Relaxed structures: V5Mo

One point defect at a time was put into V5Mo: Mo vacancy; V-on-Mo antisite. The perfect cell has 36 atoms. Its lattice was held, and the atoms relaxed.

A neutral Mo vacancy in V5Mo (P-3m1), 36-atom cell, relaxed in r2SCAN:
{"group": "P-31m", "cell": {"a": 7.366, "c": 10.428}, "sites": [["Mo", "1a", 0, 0, 0], ["Mo", "2c", "1/3", "2/3", 0], ["Mo", "2d", "1/3", "2/3", 0.5], ["V", "2e", 0, 0, 0.266], ["V", "4h", "1/3", "2/3", 0.2528], ["V", "6k", 0, 0.3174, 0.5767], ["V", "6k", 0, 0.3302, 0.0831], ["V", "6k", 0, 0.3305, 0.8241], ["V", "6k", 0, 0.34, 0.3247]]}

A neutral Mo vacancy in V5Mo (P-3m1), 36-atom cell, relaxed in PBEsol:
{"group": "P-31m", "cell": {"a": 7.32, "c": 10.326}, "sites": [["Mo", "1a", 0, 0, 0], ["Mo", "2c", "1/3", "2/3", 0], ["Mo", "2d", "1/3", "2/3", 0.5], ["V", "2e", 0, 0, 0.2638], ["V", "4h", "1/3", "2/3", 0.2528], ["V", "6k", 0, 0.3195, 0.4225], ["V", "6k", 0, 0.3305, 0.1747], ["V", "6k", 0, 0.3306, 0.9164], ["V", "6k", 0, 0.3394, 0.6741]]}

A neutral V-on-Mo antisite in V5Mo (P-3m1), 36-atom cell, relaxed in r2SCAN:
{"group": "P-31m", "cell": {"a": 7.366, "c": 10.428}, "sites": [["Mo", "1a", 0, 0, 0], ["Mo", "2c", "1/3", "2/3", 0], ["Mo", "2d", "1/3", "2/3", 0.5], ["V", "1b", 0, 0, 0.5], ["V", "2e", 0, 0, 0.2523], ["V", "4h", "1/3", "2/3", 0.2505], ["V", "6k", 0, 0.3282, 0.3286], ["V", "6k", 0, 0.3324, 0.5817], ["V", "6k", 0, 0.3328, 0.0824], ["V", "6k", 0, 0.3334, 0.8252]]}

A neutral V-on-Mo antisite in V5Mo (P-3m1), 36-atom cell, relaxed in PBEsol:
{"group": "P-31m", "cell": {"a": 7.32, "c": 10.326}, "sites": [["Mo", "1a", 0, 0, 0], ["Mo", "2c", "1/3", "2/3", 0], ["Mo", "2d", "1/3", "2/3", 0.5], ["V", "1b", 0, 0, 0.5], ["V", "2e", 0, 0, 0.2522], ["V", "4h", "1/3", "2/3", 0.2505], ["V", "6k", 0, 0.3287, 0.6704], ["V", "6k", 0, 0.3319, 0.4177], ["V", "6k", 0, 0.3328, 0.9169], ["V", "6k", 0, 0.3333, 0.1736]]}
